Relaxed structures from a DFT study of Al substituting for Ni at the metastable form of the coincidence interface of NiAl(110) with N-terminated wurtzite AlN(000-1)

They can include metastable forms and reference structures, such as a clean host or a free molecule. Learned potentials proposed many of the starting structures, and made any amorphous part.

A periodic cell (Al98N44Ni54), relaxed in r2SCAN with the first 38 atoms held:
196
Lattice="0 8.0993 0 -11.4542 0 0 0.1889 -0.3385 24.4539" pbc="T T T"
N -10.871 3.323 20.532
N -3.589 7.029 20.545
N -6.723 7.764 20.53
N -9.821 0.411 20.607
N -1.492 1.144 20.635
N -4.625 1.876 20.607
N -7.736 2.589 20.554
N -2.55 4.084 20.575
N -5.661 4.83 20.601
N -8.753 5.549 20.598
N -0.423 6.28 20.581
Al -6.376 1.395 21.144
Al -10.5 5.042 21.148
Al -2.197 5.852 21.076
Al -5.342 6.616 21.146
Al -3.248 0.661 21.201
Al -9.485 2.189 21.177
Al -1.157 2.929 21.226
Al -7.391 4.315 21.241
Al -8.442 7.317 21.246
Al -0.1 -0.074 21.276
Al -4.289 3.638 21.269
Ni -6.408 7.71 23.436
Ni -9.312 3.598 23.514
Ni -3.569 7.716 23.55
Ni -0.73 3.635 23.642
Al -10.753 1.602 23.724
Al -7.868 1.613 23.695
Al -4.984 1.639 23.67
Al -2.144 1.629 23.71
Ni -6.478 3.649 23.66
Ni -3.63 3.664 23.713
Al -7.865 5.667 23.731
Al -5.024 5.658 23.745
Ni -9.245 7.667 23.692
Ni -0.677 7.699 23.726
Al -10.72 5.675 23.776
Al -2.141 5.668 23.79
Al -10.911 3.971 1.211
Al -8.074 3.97 1.215
Al -2.334 3.986 1.244
Al -8.02 8.029 1.215
Al -5.208 8.042 1.172
Al -2.36 8.038 1.227
Ni -9.476 1.926 1.263
Ni -0.912 1.948 1.29
Ni -6.619 1.973 1.258
Ni -3.782 1.979 1.288
Al -5.209 3.985 1.251
Ni -9.46 6.002 1.309
Ni -6.631 5.99 1.317
Ni -3.793 6.016 1.288
Ni -0.892 6.009 1.289
Al -10.908 8.026 1.259
Ni -9.496 3.979 3.244
Ni -6.607 8.031 3.247
Al -10.932 1.955 3.274
Al -8.052 1.954 3.273
Al -5.188 1.956 3.279
Al -2.341 1.956 3.285
Ni -6.617 3.984 3.283
Ni -3.762 3.981 3.298
Ni -0.909 3.975 3.264
Al -10.931 6.002 3.298
Al -8.053 6.005 3.31
Al -5.184 6.011 3.306
Al -2.341 6.008 3.295
Ni -9.483 8.027 3.282
Ni -3.775 8.039 3.255
Ni -0.917 8.03 3.278
Al -10.934 -0.069 5.301
Al -8.04 -0.072 5.28
Al -5.18 -0.073 5.322
Al -2.349 -0.071 5.324
Ni -9.521 1.957 5.259
Ni -6.585 1.961 5.262
Ni -3.744 1.955 5.31
Ni -0.935 1.951 5.299
Al -10.95 3.984 5.299
Al -8.066 3.982 5.269
Al -5.173 3.98 5.322
Al -2.33 3.982 5.337
Ni -9.516 6.014 5.312
Ni -6.591 5.988 5.315
Ni -3.746 5.997 5.343
Ni -0.931 6.02 5.323
Al -8.055 1.954 7.186
Ni -9.471 -0.082 7.316
Ni -6.633 -0.081 7.344
Ni -0.907 -0.057 7.333
Al -10.952 1.949 7.287
Al -5.18 1.956 7.32
Ni -9.497 3.978 7.288
Ni -6.633 3.983 7.303
Al -10.952 5.996 7.33
Al -8.048 6.002 7.27
Ni -3.737 -0.062 7.403
Al -2.337 1.954 7.415
Ni -3.757 3.979 7.395
Ni -0.937 3.967 7.391
Al -5.182 6.016 7.37
Al -2.322 6.002 7.424
Ni -9.426 1.934 9.135
Ni -6.737 1.991 9.176
Ni -9.444 5.975 9.227
Al -10.817 -0.109 9.333
Al -10.862 3.929 9.321
Ni -6.718 6.031 9.324
Al -2.232 -0.077 9.395
Al -8.053 -0.02 9.437
Al -5.257 -0.026 9.371
Al -8.123 3.969 9.351
Al -5.313 4.025 9.354
Al -2.375 3.955 9.44
Ni -0.77 1.89 9.469
Ni -3.894 1.982 9.469
Ni -0.763 5.932 9.54
Ni -3.802 6.051 9.502
Ni -3.67 0.007 11.218
Ni -0.812 3.797 11.244
Ni -0.62 -0.068 11.286
Al -10.364 1.96 11.262
Al -5.8 2.001 11.291
Ni -4.037 3.877 11.303
Ni -6.874 4.42 11.278
Al -10.557 5.809 11.341
Ni -8.189 6.626 11.289
Al -2.283 5.957 11.402
Al -5.325 6.22 11.355
Al -2.377 1.999 11.503
N -6.295 1.474 13.048
N -9.587 2.148 12.997
N -3.192 0.772 13.106
N -1.233 2.898 13.103
N -10.557 5.175 13.141
N -8.428 7.311 13.113
N -0.126 -0.041 13.199
N -7.393 4.363 13.162
N -5.313 6.592 13.205
N -4.259 3.664 13.257
N -2.204 5.887 13.279
Al -7.78 2.611 13.577
Al -6.702 7.807 13.634
Al -9.816 0.374 13.659
Al -10.902 3.39 13.662
Al -8.752 5.561 13.69
Al -3.574 7.098 13.739
Al -1.441 1.128 13.796
Al -4.588 1.918 13.77
Al -2.549 4.125 13.771
Al -5.665 4.807 13.753
Al -0.466 6.339 13.795
N -7.758 2.59 15.53
N -9.821 0.396 15.578
N -4.612 1.872 15.645
N -10.871 3.35 15.571
N -5.659 4.818 15.647
N -8.78 5.544 15.601
N -3.575 7.059 15.643
N -6.701 7.781 15.57
N -1.489 1.146 15.66
N -2.524 4.09 15.667
N -0.443 6.296 15.675
Al -0.094 -0.041 16.222
Al -3.238 0.703 16.242
Al -6.378 1.427 16.17
Al -9.485 2.149 16.155
Al -1.151 2.908 16.219
Al -4.282 3.641 16.215
Al -7.411 4.348 16.164
Al -10.512 5.101 16.197
Al -2.199 5.855 16.22
Al -5.337 6.589 16.178
Al -8.443 7.311 16.159
N -0.113 -0.016 18.118
N -3.239 0.727 18.13
N -6.37 1.451 18.075
N -9.49 2.174 18.062
N -1.16 2.918 18.106
N -4.292 3.658 18.11
N -7.41 4.38 18.079
N -10.517 5.12 18.098
N -2.2 5.872 18.121
N -5.338 6.604 18.083
N -8.46 7.334 18.071
Al -6.72 7.79 18.639
Al -9.821 0.425 18.694
Al -1.489 1.168 18.723
Al -4.63 1.908 18.693
Al -7.75 2.63 18.654
Al -10.865 3.358 18.653
Al -2.547 4.101 18.679
Al -5.671 4.844 18.683
Al -8.768 5.577 18.68
Al -0.437 6.317 18.674
Al -3.594 7.06 18.654
